Relaxed structures from a DFT study of these cases:
- an O vacancy with added N near the interface of amorphous HfO2 on amorphous In2O3
- an O vacancy near the interface of amorphous HfO2 on amorphous In2O3

They can include metastable forms and reference structures, such as a clean host or a free molecule. Learned potentials proposed many of the starting structures, and made any amorphous part.

A periodic cell (Hf40In52NO157, charge +3), relaxed in r2SCAN:
250
Lattice="11 0 0 0 11 0 0 0 26.2338" pbc="T T T"
O 7.672 3.73 0
O 10.938 9.573 0.089
Hf 7.658 8.232 0.175
O 5.897 9.505 0.19
Hf 5.599 5.369 0.28
In 9.558 0.117 0.402
O 9.527 7.225 0.436
O 1.401 0.913 0.535
O 10.737 4.635 0.532
In 1.878 5.632 0.475
O 7.594 0.975 0.6
O 3.961 6.438 0.627
O 2.544 3.683 1.06
O 2.805 9.534 1.321
In 5.728 0.331 1.391
In 0.643 2.851 1.55
In 4.513 8.294 1.51
O 8.627 9.512 1.585
O 3.834 1.304 1.671
O 9.889 1.707 1.736
O 6.617 7.324 1.769
In 10.734 8.503 1.947
In 7.981 2.845 1.994
O 5.579 4.555 2.093
O 1.067 6.771 2.249
In 10.024 5.659 2.343
In 2.239 0.163 2.557
O 6.215 1.928 2.707
In 4.215 3.058 2.753
O 5.554 9.829 2.978
O 8.235 4.758 3.073
O 0.234 4.224 3.172
O 0.347 10.073 3.216
In 7.52 8.986 3.267
O 1.232 1.803 3.421
In 6.371 5.98 3.419
O 4.272 7.274 3.445
O 9.524 7.513 3.436
In 10.219 0.938 3.736
In 2.338 6.346 3.878
O 8.54 2.124 3.973
O 3.267 4.397 4.116
O 2.871 10.544 4.534
In 6.565 1.002 4.596
O 4.472 2.004 4.649
O 8.204 10.504 4.569
O 6.983 7.566 4.684
In 1.326 3.511 4.785
In 4.365 8.959 4.774
In 8.437 3.776 5.228
O 6.373 5.005 5.292
O 2.359 7.995 5.3
In 1.08 9.678 5.3
In 9.034 7.407 5.486
O 10.831 0.404 5.654
O 1.265 5.572 5.655
In 4.867 3.668 5.811
O 5.34 10.612 5.839
O 10.481 3.156 5.985
O 6.933 2.46 6.071
In 3.514 0.828 6.184
O 9.034 5.516 6.224
O 10.45 8.744 6.427
O 2.151 2.532 6.507
In 9.125 10.446 6.479
In 6.108 6.472 6.776
O 4.694 8.017 6.755
In 2.658 6.691 7.007
O 4.205 5.198 7.135
O 7.717 8.087 7.123
In 10.81 4.886 7.174
In 0.391 1.691 7.413
O 1.986 10.746 7.422
O 4.599 2.314 7.52
In 5.961 9.563 7.61
O 7.598 10.98 7.73
In 6.593 1.822 8.07
O 10.263 0.121 8.261
O 1.648 5.074 8.279
In 3.066 3.548 8.354
O 7.341 3.751 8.515
In 0.463 9.381 8.55
O 1.693 7.733 8.57
O 10.498 3.234 8.752
O 4.774 10.875 8.8
O 9.948 6.013 8.911
O 6.363 6.361 8.874
In 8.353 7.473 9.009
O 1.831 2.036 9.307
In 2.838 0.224 9.457
O 6.68 9.113 9.592
In 8.975 4.264 9.737
O 9.684 8.941 9.758
In 8.791 10.894 9.785
In 5.98 4.509 9.888
In 0.92 6.229 9.852
O 7.141 1.192 10.083
O 4.099 3.843 10.142
O 1.333 10.069 10.394
In 5.753 7.526 10.597
In 0.487 2.918 10.682
In 5.729 10.704 10.757
O 7.981 6.957 11.036
O 9.79 1.356 11.051
O 7.506 3.892 11.275
O 1.632 4.818 11.312
O 3.671 7.334 11.34
O 3.751 0.149 11.367
O 10.102 4.318 11.537
O 0.471 7.347 11.556
O 5.636 5.74 11.691
In 2.112 8.711 11.708
In 3.607 5.02 11.889
In 9.461 8.228 11.919
In 7.909 2.03 12.069
O 8.495 10.174 12.089
O 5.782 8.928 12.229
O 6.23 0.839 12.583
O 0.813 2.066 12.604
In 7.676 5.474 12.704
In 10.369 0.187 12.751
In 4.099 1.538 12.84
In 0.132 5.63 12.909
O 4.497 3.497 13.123
O 9.317 6.641 13.38
O 10.697 9.24 13.438
N 1.856 1.715 13.514
Hf 4.742 7.645 13.507
O 3.067 8.789 13.525
In 6.938 10.092 13.666
O 9.307 1.816 13.811
O 1.213 0.509 14.04
O 3.728 5.876 13.965
O 7.205 3.716 14.123
O 1.103 4.322 14.224
O 6.339 6.295 14.159
O 4.218 0.571 14.645
Hf 0.201 2.656 14.644
O 0.704 6.791 14.736
Hf 5.245 4.399 14.799
O 5.717 8.677 14.91
In 2.67 10.211 14.92
O 8.33 9.001 15.015
Hf 10.416 8.241 15.239
O 7.085 0.531 15.268
Hf 8.008 2.433 15.504
Hf 2.251 5.713 15.528
O 9.748 3.741 15.663
O 3.464 4.011 15.871
Hf 7.061 7.331 15.915
O 1.124 9.253 15.884
O 5.844 2.799 16.184
O 9.03 6.672 16.188
O 9.428 0.971 16.414
O 1.086 2.12 16.401
O 3.169 7.236 16.384
Hf 5.018 0.823 16.466
O 5.924 5.593 16.495
Hf 8.181 10.319 16.68
O 3.661 10.142 16.845
O 9.923 9.282 17.065
Hf 9.313 4.948 17.269
O 1.536 5.074 17.326
O 7.992 3.384 17.374
O 7.057 8.657 17.392
Hf 2.352 8.646 17.464
Hf 0.087 0.834 17.626
Hf 2.55 3.264 17.624
O 6.472 0.17 17.663
O 3.693 1.512 17.771
Hf 6.247 4.264 17.94
O 0.699 7.519 18.156
O 7.68 5.703 18.38
O 1.153 10.302 18.379
O 4.324 3.896 18.461
O 10.506 4.58 18.812
O 1.423 1.805 18.922
O 8.539 10.295 18.874
O 9.976 1.672 19.068
Hf 10.286 8.811 19.089
Hf 6.508 9.769 19.142
Hf 2.912 0.216 19.335
O 3.183 9.057 19.317
Hf 1.169 5.921 19.366
O 2.064 3.99 19.623
O 5.817 7.968 19.572
O 3.12 6.281 19.703
O 4.932 10.864 19.837
O 9.042 7.459 19.882
Hf 0.162 3.073 20.127
O 6.122 4.555 20.094
Hf 7.169 6.519 20.216
Hf 8.861 0.659 20.49
Hf 4.048 3.88 20.471
O 7.175 1.918 20.634
Hf 3.99 7.716 20.626
O 10.46 10.179 20.57
O 3.665 1.863 20.72
O 0.466 7.727 20.688
O 7.13 10.334 21.067
O 2.055 10.827 21.149
O 0.254 5.098 21.189
O 9.545 2.588 21.365
O 8.414 5.288 21.368
Hf 5.556 0.926 21.461
O 5.474 6.638 21.582
Hf 7.406 3.624 21.838
Hf 9.884 6.733 21.876
O 1.078 2.634 21.957
O 3.151 4.79 22.033
O 7.814 7.697 22.049
Hf 0.867 9.375 21.964
O 5.324 2.97 22.167
O 2.78 8.177 22.174
O 9.1 0.294 22.455
O 4.274 0.013 22.68
Hf 2.467 1.161 22.733
O 10.009 8.658 22.782
Hf 8.006 9.632 22.938
Hf 1.28 4.543 23.011
Hf 10.208 1.853 23.227
O 0.687 0.448 23.305
O 6.441 4.808 23.33
O 0.62 6.558 23.276
Hf 6.464 6.83 23.391
O 6.739 0.396 23.584
O 8.205 2.969 23.56
Hf 4.398 4.395 23.64
O 6.176 8.873 23.692
O 2.913 2.849 23.862
O 4.543 6.44 24.033
O 9.196 6.367 23.967
O 1.182 9.052 24.008
O 10.797 3.675 24.063
Hf 2.643 7.362 24.082
Hf 4.982 10.369 24.5
O 2.443 5.269 24.563
O 2.995 0.367 24.727
Hf 10.498 7.893 24.777
O 8.654 9.161 24.894
O 9.302 1.281 24.976
Hf 7.285 1.844 25.022
O 3.584 8.906 25.041
In 9.272 4.646 25.177
O 4.843 3.838 25.546
O 6.861 6.608 25.476
O 5.317 1.148 25.578
O 1.307 7.401 25.751
Hf 1.896 10.021 25.767
In 3.295 2.146 25.929

A periodic cell (Hf40In52NO157, charge +3, net moment 2 μB), relaxed in r2SCAN:
250
Lattice="11 0 0 0 11 0 0 0 26.2338" pbc="T T T"
O 10.906 9.542 0.016
Hf 7.728 8.25 0.14
O 9.545 7.172 0.196
O 5.915 9.523 0.2
Hf 5.682 5.462 0.306
O 0.051 4.657 0.437
In 1.891 5.761 0.473
In 9.863 0.301 0.591
O 1.106 0.843 0.61
O 4.009 6.475 0.555
O 7.75 0.968 0.733
O 2.753 3.737 1.018
O 2.865 9.645 1.17
In 5.76 0.373 1.373
In 0.804 2.969 1.423
In 4.463 8.325 1.437
O 3.802 1.298 1.593
O 8.71 9.375 1.618
O 6.605 7.287 1.71
O 9.952 2.059 1.872
In 10.715 8.323 1.873
In 7.942 2.855 2.028
O 5.645 4.583 2.093
O 1.464 7.175 2.086
In 2.171 0.149 2.473
O 6.132 1.99 2.703
In 4.229 3.056 2.71
O 0.972 4.694 3.026
O 5.597 10.017 3.066
O 0.239 10.146 3.07
In 7.464 9.015 3.214
O 1.382 1.947 3.317
O 8.205 4.638 3.263
O 4.325 7.338 3.404
In 6.319 5.973 3.479
In 10.142 5.336 3.694
In 2.387 6.336 3.732
O 9.88 7.425 3.697
In 10.347 1.408 3.881
O 8.334 1.874 4.039
O 3.529 4.465 4.192
In 6.404 0.812 4.546
O 2.718 10.478 4.482
O 4.339 1.925 4.631
O 6.998 7.568 4.595
In 1.623 3.536 4.717
In 4.261 8.927 4.803
O 7.964 10.258 4.815
O 10.422 3.409 4.999
In 0.848 9.528 5.008
O 2.277 7.944 5.223
In 8.174 3.607 5.289
O 6.336 4.976 5.433
In 8.851 7.554 5.607
O 10.839 0.451 5.659
O 1.297 5.511 5.669
In 4.843 3.553 5.855
O 9.169 5.514 5.851
O 5.167 10.502 5.941
In 3.359 0.755 6.115
O 6.731 2.268 6.101
O 10.365 8.822 6.442
O 2.001 2.517 6.501
In 9.094 10.605 6.497
O 4.584 7.877 6.788
In 2.612 6.676 6.944
In 10.771 4.777 6.969
In 5.931 6.273 7.053
O 4.056 5.085 7.221
O 7.525 7.811 7.258
In 0.474 1.503 7.515
O 4.382 2.206 7.528
O 1.981 10.767 7.498
In 5.923 9.402 7.669
O 9.961 2.987 7.814
O 7.551 10.834 7.828
In 6.331 1.573 8.125
O 10.245 0.028 8.326
In 3.009 3.522 8.437
O 6.908 3.612 8.421
O 1.363 4.752 8.365
O 1.433 7.476 8.443
In 0.415 9.254 8.506
O 4.871 10.894 8.829
O 9.711 5.745 8.887
O 6.244 6.272 9.128
In 8.193 7.337 9.202
In 8.785 3.835 9.268
In 2.875 0.184 9.415
O 1.692 1.985 9.352
O 6.523 8.944 9.701
In 0.754 6.016 9.835
O 9.638 8.817 9.756
In 8.827 10.853 9.881
O 7.188 1.165 10.139
In 5.888 4.431 10.065
O 3.965 3.821 10.275
O 1.468 9.889 10.263
In 5.717 10.646 10.825
In 5.629 7.501 11.003
O 9.894 1.374 11.101
In 0.854 2.529 11.149
O 7.667 3.9 11.101
O 10.182 4.07 11.08
O 3.463 7.154 11.114
O 3.749 0.448 11.28
O 7.944 7.037 11.287
O 1.527 4.666 11.498
O 0.451 7.191 11.502
In 2.058 8.596 11.735
O 5.676 5.599 11.874
In 9.572 8.255 11.927
In 3.546 5.183 11.986
In 7.854 2.074 12.141
O 8.567 10.162 12.065
N 9.833 4.193 12.283
O 5.594 9.092 12.363
O 6.237 0.802 12.602
In 7.743 5.496 12.744
In 4.304 1.67 12.777
In 10.316 0.195 12.947
O 0.995 1.649 12.982
In 0.293 5.729 13.118
O 4.268 3.619 13.213
O 0.045 9.276 13.256
O 9.5 6.805 13.501
O 2.982 9.159 13.471
In 7.012 9.929 13.624
O 9.236 1.781 13.843
O 7.05 3.352 13.862
O 3.883 6.105 14.142
O 1.232 4.235 14.301
O 3.751 0.962 14.601
O 6.87 5.8 14.568
Hf 0.135 2.627 14.72
Hf 4.165 8.129 14.738
In 2.126 10.643 14.668
Hf 5.326 4.366 14.786
O 0.875 6.779 14.803
O 8.66 9.305 14.848
O 6.078 8.343 15.009
O 6.935 0.438 15.199
Hf 10.447 8.243 15.219
O 0.406 0.612 15.25
Hf 7.922 2.363 15.494
O 9.611 3.788 15.502
Hf 2.352 5.565 15.576
O 1.218 9.104 15.755
O 3.5 3.924 15.922
O 5.861 2.763 16.139
O 3.841 9.813 16.115
Hf 4.911 0.717 16.276
O 9.213 6.704 16.263
Hf 7.133 6.994 16.252
O 3.28 7.263 16.35
O 9.184 1.079 16.564
O 0.865 2.594 16.629
O 5.619 5.559 16.631
Hf 8.159 10.312 16.616
O 10.006 9.4 17.013
Hf 9.365 4.889 17.221
O 7.975 3.418 17.348
O 1.708 5.148 17.406
O 7.248 8.631 17.408
Hf 2.321 8.738 17.392
Hf 0.095 0.894 17.457
O 6.311 0.06 17.568
O 3.558 1.242 17.61
Hf 2.565 3.221 17.693
Hf 6.211 4.197 17.937
O 7.62 5.809 18.137
O 0.774 7.583 18.09
O 1.339 10.436 18.136
O 4.408 3.538 18.524
O 10.56 4.597 18.755
O 8.524 10.36 18.833
O 10.033 1.688 19.041
O 1.464 1.8 18.961
Hf 10.227 8.783 18.988
Hf 6.537 9.819 19.12
O 3.244 9.17 19.198
Hf 1.225 5.941 19.346
O 5.837 7.997 19.447
Hf 2.905 0.278 19.453
O 2.12 4.01 19.64
O 3.173 6.348 19.593
O 9.018 7.447 19.777
O 4.956 10.885 19.911
O 6.148 4.62 20.007
Hf 0.196 3.079 20.128
Hf 7.161 6.547 20.156
Hf 8.922 0.707 20.448
O 10.534 10.136 20.408
Hf 4.104 3.827 20.506
Hf 4.045 7.763 20.526
O 7.206 1.93 20.596
O 0.459 7.652 20.568
O 3.66 1.855 20.776
O 7.184 10.375 21.048
O 0.284 5.085 21.154
O 8.445 5.288 21.232
O 1.976 10.868 21.25
O 9.565 2.633 21.339
Hf 5.618 0.929 21.528
O 5.504 6.717 21.5
Hf 7.477 3.626 21.811
Hf 9.884 6.69 21.833
Hf 0.888 9.25 21.813
O 1.08 2.628 21.986
O 3.19 4.831 21.987
O 7.83 7.715 21.958
O 2.788 8.179 22.038
O 5.378 3.014 22.105
O 9.268 0.291 22.404
O 4.271 0.074 22.74
O 10.03 8.666 22.656
Hf 2.462 1.199 22.852
Hf 8.051 9.684 22.877
Hf 1.304 4.582 23.001
O 6.494 4.881 23.21
O 0.664 6.616 23.177
Hf 10.226 1.938 23.286
Hf 6.52 6.894 23.346
O 6.794 0.43 23.539
O 8.189 2.886 23.503
Hf 4.459 4.496 23.594
O 6.193 8.928 23.62
O 0.781 0.724 23.766
O 3.019 2.922 23.837
O 9.22 6.398 23.853
O 4.585 6.529 23.937
O 1.205 9.162 23.851
O 10.741 3.819 24.003
Hf 2.676 7.417 23.992
O 2.501 5.337 24.508
Hf 5.052 10.403 24.514
Hf 10.512 7.982 24.669
O 8.633 9.142 24.793
O 3.12 0.487 24.884
O 3.59 8.982 24.916
O 9.378 1.283 25.043
Hf 7.439 1.883 25.089
In 9.433 4.924 25.391
O 6.905 6.645 25.414
O 5.006 3.933 25.479
O 5.495 1.204 25.6
O 1.347 7.498 25.606
Hf 1.856 10.092 25.648
In 3.562 2.298 25.881
O 7.817 3.761 26.23

A periodic cell (Hf40In52NO157, charge +4, net moment 1 μB), relaxed in HSE06:
250
Lattice="11 0 0 0 11 0 0 0 26.2338" pbc="T T T"
O 7.732 3.686 0.01
O 10.921 9.586 0.107
Hf 7.643 8.217 0.188
O 5.871 9.501 0.199
Hf 5.562 5.434 0.323
In 9.534 0.107 0.417
O 9.512 7.236 0.422
In 1.859 5.636 0.471
O 1.416 0.927 0.552
O 7.59 0.958 0.616
O 10.741 4.644 0.563
O 3.919 6.468 0.646
O 2.529 3.69 1.044
O 2.803 9.554 1.308
In 5.727 0.335 1.397
In 0.653 2.842 1.546
In 4.495 8.313 1.529
O 8.601 9.484 1.6
O 3.851 1.329 1.685
O 9.904 1.688 1.738
O 6.566 7.255 1.724
In 10.728 8.472 1.93
In 8.005 2.818 2.002
O 5.571 4.569 2.115
O 1.084 6.747 2.258
In 10.054 5.626 2.39
In 2.253 0.17 2.539
O 6.242 1.917 2.723
In 4.239 3.067 2.764
O 5.554 9.828 2.968
O 8.251 4.724 3.084
O 0.216 4.162 3.187
O 0.342 10.06 3.185
In 7.504 9.031 3.282
O 1.258 1.793 3.419
In 6.442 5.957 3.419
O 9.585 7.463 3.431
O 4.257 7.32 3.453
In 10.268 0.96 3.737
In 2.371 6.348 3.869
O 8.575 2.107 3.982
O 3.263 4.402 4.099
O 2.863 10.531 4.524
In 6.588 1.017 4.607
O 7.045 7.561 4.631
O 8.192 10.507 4.594
O 4.493 2.036 4.654
In 1.354 3.51 4.776
In 4.356 8.97 4.783
In 8.466 3.742 5.238
In 1.06 9.625 5.205
O 6.376 5.032 5.317
O 2.361 7.98 5.315
In 9.047 7.374 5.466
O 10.884 0.374 5.638
O 1.271 5.557 5.644
In 4.897 3.681 5.822
O 5.347 10.631 5.821
O 10.512 3.122 5.994
In 3.521 0.842 6.141
O 6.955 2.454 6.085
O 9.084 5.482 6.186
O 10.453 8.731 6.368
O 2.17 2.534 6.495
In 9.18 10.438 6.452
O 4.741 8.05 6.739
In 6.089 6.473 6.804
In 2.622 6.657 6.988
O 4.185 5.219 7.121
O 7.726 8.019 7.114
In 10.824 4.849 7.157
In 0.447 1.677 7.393
O 4.609 2.354 7.505
O 2.095 10.784 7.465
In 6.018 9.568 7.568
O 7.676 10.95 7.722
In 6.573 1.746 8.07
O 10.358 0.095 8.236
In 3.084 3.559 8.348
O 1.625 5.034 8.281
In 0.581 9.402 8.54
O 7.343 3.651 8.568
O 1.672 7.677 8.553
O 4.966 0.002 8.757
O 10.499 3.164 8.763
O 9.937 5.967 8.902
O 6.389 6.307 8.881
In 8.383 7.473 8.997
O 1.889 2.041 9.327
In 2.99 0.276 9.42
O 6.667 9.051 9.554
In 8.991 4.231 9.72
O 9.744 8.932 9.748
In 0.885 6.194 9.838
In 8.93 10.886 9.754
In 6.006 4.475 9.893
O 7.304 1.141 10.095
O 4.114 3.867 10.132
O 1.542 10.033 10.323
In 5.806 7.479 10.603
In 0.51 2.871 10.656
In 5.877 10.663 10.729
O 8.002 6.943 11.013
O 9.934 1.232 11.147
O 3.95 0.236 11.283
O 7.546 3.877 11.291
O 1.645 4.861 11.329
O 3.727 7.294 11.361
O 10.15 4.246 11.508
O 0.477 7.339 11.542
In 2.153 8.634 11.641
O 5.669 5.698 11.694
In 3.622 5.016 11.874
In 9.474 8.169 11.916
In 7.994 2.021 12.016
O 8.47 10.075 12.118
O 5.802 8.904 12.217
O 6.353 0.823 12.582
O 1.004 2.313 12.677
In 7.65 5.454 12.72
In 4.319 1.535 12.789
In 10.194 0.091 12.902
In 0.158 5.598 12.893
N 1.854 1.381 13.013
O 4.444 3.497 13.141
O 9.325 6.555 13.336
Hf 4.731 7.644 13.491
O 3.071 8.83 13.463
O 10.675 9.197 13.477
In 6.937 10.047 13.682
O 9.294 1.825 13.808
O 1.182 0.623 13.935
O 3.711 5.885 13.972
O 7.159 3.726 14.149
O 6.322 6.31 14.163
O 1.048 4.308 14.311
O 4.127 0.658 14.615
O 0.688 6.793 14.736
Hf 0.06 2.724 14.756
Hf 5.211 4.419 14.816
O 5.712 8.684 14.893
In 2.646 10.225 14.859
O 8.334 9 15.041
O 7.049 0.517 15.268
Hf 10.415 8.238 15.291
Hf 7.901 2.434 15.534
Hf 2.237 5.738 15.555
O 9.646 3.763 15.664
O 3.446 4.04 15.896
Hf 7.034 7.346 15.926
O 1.112 9.314 15.86
O 5.806 2.794 16.186
O 9.007 6.685 16.213
O 9.41 1 16.392
O 1.036 2.126 16.386
O 3.136 7.264 16.394
Hf 4.955 0.794 16.46
O 5.91 5.594 16.501
O 3.672 10.12 16.731
Hf 8.157 10.334 16.699
O 9.925 9.339 17.085
Hf 9.239 4.974 17.32
O 1.52 5.082 17.339
O 7.937 3.39 17.393
O 7.036 8.681 17.389
Hf 2.337 8.697 17.462
O 6.431 0.182 17.656
Hf 0.053 0.842 17.657
Hf 2.531 3.28 17.651
O 3.632 1.485 17.758
Hf 6.201 4.271 17.964
O 0.676 7.554 18.142
O 7.637 5.708 18.4
O 1.182 10.35 18.366
O 4.3 3.857 18.491
O 10.477 4.603 18.809
O 1.389 1.847 18.918
O 8.503 10.323 18.874
O 9.951 1.689 19.08
Hf 10.243 8.806 19.107
Hf 6.477 9.798 19.154
O 3.197 9.118 19.288
Hf 2.891 0.257 19.398
Hf 1.149 5.945 19.362
O 2.046 4.019 19.634
O 5.796 7.995 19.571
O 3.08 6.345 19.68
O 8.988 7.478 19.887
O 4.921 10.9 19.869
Hf 0.138 3.1 20.149
O 6.079 4.575 20.106
Hf 7.126 6.54 20.25
Hf 8.838 0.677 20.507
Hf 4.028 3.868 20.507
Hf 3.96 7.757 20.618
O 10.442 10.185 20.553
O 7.155 1.932 20.658
O 0.418 7.73 20.674
O 3.625 1.867 20.757
O 7.12 10.345 21.073
O 0.229 5.102 21.187
O 2.009 10.841 21.177
O 9.536 2.58 21.377
O 8.391 5.291 21.357
Hf 5.559 0.925 21.516
O 5.429 6.687 21.577
Hf 7.375 3.64 21.857
Hf 9.857 6.725 21.891
O 1.061 2.651 21.968
O 3.135 4.801 22.042
Hf 0.832 9.373 21.971
O 7.786 7.683 22.077
O 5.298 2.974 22.178
O 2.732 8.202 22.157
O 9.094 0.286 22.46
O 4.237 0.018 22.694
Hf 2.449 1.177 22.759
O 9.98 8.652 22.779
Hf 7.986 9.636 22.947
Hf 1.262 4.55 23.016
Hf 10.183 1.858 23.248
O 0.676 0.479 23.349
O 6.399 4.84 23.298
O 0.624 6.576 23.251
Hf 6.394 6.859 23.403
O 6.701 0.418 23.561
O 8.175 2.965 23.561
Hf 4.37 4.409 23.669
O 6.151 8.901 23.687
O 2.903 2.865 23.881
O 9.232 6.347 23.982
O 4.495 6.46 24.036
O 1.143 9.066 24.013
O 10.78 3.679 24.074
Hf 2.596 7.378 24.074
Hf 4.96 10.383 24.513
O 2.418 5.281 24.563
O 2.996 0.399 24.752
Hf 10.472 7.899 24.782
O 8.623 9.148 24.895
O 9.278 1.257 24.981
Hf 7.285 1.853 25.042
O 3.542 8.933 25.017
In 9.293 4.657 25.215
O 6.841 6.607 25.456
O 5.323 1.159 25.593
O 4.853 3.882 25.567
O 1.275 7.396 25.746
Hf 1.878 10.048 25.763
In 3.307 2.166 25.946

A periodic cell (Hf40In52NO157, charge +3), relaxed in HSE06:
250
Lattice="11 0 0 0 11 0 0 0 26.2338" pbc="T T T"
O 7.75 3.67 0.002
O 10.934 9.579 0.115
Hf 7.651 8.213 0.187
O 5.88 9.502 0.201
Hf 5.546 5.443 0.308
In 9.543 0.098 0.415
O 9.518 7.233 0.433
O 1.424 0.925 0.544
In 1.858 5.63 0.472
O 7.599 0.951 0.616
O 10.748 4.641 0.557
O 3.91 6.478 0.646
O 2.533 3.686 1.044
O 2.806 9.555 1.314
In 5.728 0.34 1.392
In 0.656 2.84 1.545
In 4.497 8.318 1.536
O 8.606 9.483 1.606
O 3.848 1.327 1.683
O 9.911 1.683 1.733
O 6.56 7.27 1.731
In 10.727 8.478 1.948
In 8.007 2.814 1.994
O 5.564 4.58 2.104
O 1.08 6.747 2.26
In 10.053 5.63 2.384
In 2.251 0.167 2.547
O 6.236 1.925 2.716
In 4.236 3.07 2.757
O 5.546 9.842 2.971
O 8.248 4.725 3.073
O 0.211 4.162 3.182
O 0.342 10.065 3.202
In 7.492 9.035 3.28
O 1.256 1.795 3.418
In 6.446 5.956 3.415
O 9.58 7.462 3.438
O 4.239 7.333 3.458
In 10.264 0.962 3.736
In 2.358 6.356 3.881
O 8.57 2.108 3.97
O 3.259 4.403 4.096
O 2.852 10.542 4.536
In 6.564 1.019 4.607
O 7.034 7.566 4.627
O 8.162 10.512 4.598
O 4.485 2.034 4.653
In 1.347 3.511 4.779
In 4.337 8.975 4.794
In 8.469 3.743 5.226
O 6.362 5.04 5.313
O 2.339 7.991 5.326
In 1.054 9.654 5.254
In 9.028 7.385 5.475
O 10.844 0.386 5.643
O 1.271 5.557 5.643
In 4.878 3.688 5.813
O 5.321 10.631 5.835
O 10.505 3.126 5.984
O 6.952 2.465 6.071
In 3.509 0.845 6.163
O 9.085 5.485 6.166
O 10.422 8.745 6.383
O 2.16 2.532 6.5
In 9.139 10.45 6.463
O 4.713 8.044 6.746
In 6.073 6.473 6.813
In 2.609 6.669 7.005
O 4.174 5.219 7.115
O 7.699 8.022 7.121
In 10.817 4.852 7.159
In 0.422 1.671 7.406
O 2.01 10.778 7.444
O 4.607 2.347 7.5
In 5.964 9.572 7.603
O 7.613 10.963 7.713
In 6.574 1.787 8.063
O 10.287 0.104 8.245
O 1.628 5.049 8.278
In 3.08 3.559 8.356
O 7.34 3.689 8.549
O 1.631 7.687 8.555
In 0.494 9.387 8.554
O 10.518 3.193 8.742
O 4.829 10.935 8.782
O 9.918 5.976 8.883
O 6.368 6.329 8.892
In 8.356 7.463 9.006
O 1.866 2.047 9.316
In 2.886 0.247 9.443
O 6.639 9.095 9.58
In 8.993 4.213 9.713
O 9.689 8.94 9.744
In 0.862 6.184 9.847
In 8.828 10.89 9.77
In 6.014 4.486 9.911
O 7.179 1.157 10.073
O 4.12 3.874 10.123
O 1.432 10.027 10.355
In 5.793 7.508 10.624
In 0.523 2.91 10.675
In 5.755 10.701 10.756
O 7.985 6.981 11.032
O 9.81 1.323 11.06
O 3.806 0.223 11.332
O 7.563 3.877 11.292
O 1.67 4.843 11.312
O 3.716 7.32 11.367
O 10.174 4.346 11.45
O 0.467 7.343 11.538
O 5.672 5.706 11.681
In 2.129 8.653 11.676
In 3.634 5.029 11.882
In 9.459 8.223 11.924
In 7.921 1.996 12.04
O 8.495 10.159 12.101
O 5.786 8.929 12.237
O 6.25 0.838 12.58
O 0.805 2.085 12.61
In 7.663 5.469 12.713
In 10.34 0.184 12.784
In 4.102 1.553 12.844
In 0.142 5.629 12.896
O 4.492 3.505 13.123
O 9.318 6.603 13.342
O 10.67 9.24 13.444
N 1.834 1.72 13.497
Hf 4.727 7.673 13.525
O 3.056 8.824 13.493
In 6.942 10.094 13.669
O 9.295 1.823 13.803
O 1.198 0.533 14.02
O 3.729 5.89 13.967
O 7.195 3.749 14.148
O 1.081 4.335 14.229
O 6.329 6.321 14.154
O 4.195 0.586 14.635
Hf 0.197 2.662 14.645
O 0.694 6.799 14.729
Hf 5.239 4.414 14.804
O 5.72 8.697 14.913
In 2.644 10.227 14.896
O 8.327 8.999 15.024
Hf 10.414 8.247 15.249
O 7.082 0.53 15.269
Hf 7.995 2.44 15.501
Hf 2.243 5.723 15.527
O 9.736 3.73 15.67
O 3.461 4.032 15.878
Hf 7.058 7.343 15.913
O 1.113 9.268 15.873
O 5.833 2.799 16.182
O 9.02 6.667 16.189
O 9.424 0.97 16.416
O 1.078 2.131 16.402
O 3.15 7.255 16.37
Hf 5.002 0.816 16.457
O 5.932 5.594 16.493
Hf 8.174 10.323 16.687
O 3.65 10.142 16.796
O 9.916 9.285 17.074
Hf 9.297 4.944 17.272
O 1.543 5.084 17.33
O 7.974 3.387 17.37
O 7.056 8.66 17.396
Hf 2.344 8.671 17.453
Hf 0.083 0.851 17.632
Hf 2.549 3.271 17.627
O 6.452 0.158 17.655
O 3.677 1.502 17.766
Hf 6.236 4.266 17.942
O 0.697 7.535 18.162
O 7.673 5.691 18.394
O 1.165 10.327 18.366
O 4.323 3.88 18.475
O 10.507 4.584 18.804
O 1.419 1.822 18.924
O 8.526 10.305 18.876
O 9.976 1.678 19.077
Hf 10.27 8.805 19.095
Hf 6.501 9.773 19.145
O 3.19 9.08 19.3
Hf 2.907 0.232 19.356
Hf 1.166 5.925 19.358
O 2.063 4.001 19.625
O 5.812 7.976 19.578
O 3.106 6.305 19.704
O 9.018 7.468 19.893
O 4.932 10.873 19.85
Hf 0.16 3.083 20.134
O 6.109 4.559 20.101
Hf 7.157 6.52 20.227
Hf 8.86 0.664 20.497
Hf 4.043 3.875 20.483
Hf 3.977 7.737 20.621
O 10.457 10.178 20.562
O 3.657 1.86 20.735
O 7.174 1.921 20.653
O 0.44 7.73 20.688
O 7.129 10.338 21.071
O 0.247 5.096 21.186
O 2.046 10.829 21.161
O 9.556 2.571 21.371
O 8.405 5.287 21.368
Hf 5.561 0.922 21.477
O 5.452 6.659 21.581
Hf 7.388 3.63 21.848
Hf 9.875 6.73 21.883
O 1.08 2.642 21.965
O 3.148 4.785 22.043
Hf 0.851 9.377 21.969
O 7.805 7.683 22.075
O 5.316 2.969 22.17
O 2.76 8.189 22.17
O 9.103 0.281 22.457
O 4.268 0.024 22.692
Hf 2.469 1.169 22.739
O 9.997 8.65 22.788
Hf 7.995 9.631 22.945
Hf 1.274 4.545 23.009
Hf 10.2 1.847 23.236
O 0.692 0.458 23.315
O 6.421 4.819 23.312
O 0.632 6.567 23.257
Hf 6.422 6.841 23.393
O 6.731 0.389 23.587
O 8.192 2.946 23.553
Hf 4.387 4.394 23.659
O 6.161 8.881 23.69
O 2.921 2.85 23.879
O 9.237 6.345 23.987
O 4.519 6.441 24.05
O 1.16 9.056 24.016
O 10.794 3.668 24.069
Hf 2.615 7.367 24.079
Hf 4.976 10.374 24.51
O 2.428 5.271 24.562
O 3.004 0.383 24.741
Hf 10.484 7.892 24.782
O 8.636 9.144 24.9
O 9.301 1.248 24.978
Hf 7.304 1.836 25.034
O 3.558 8.922 25.027
In 9.302 4.644 25.203
O 6.851 6.602 25.463
O 5.329 1.157 25.589
O 4.851 3.878 25.569
O 1.285 7.389 25.747
Hf 1.89 10.038 25.762
In 3.309 2.155 25.939
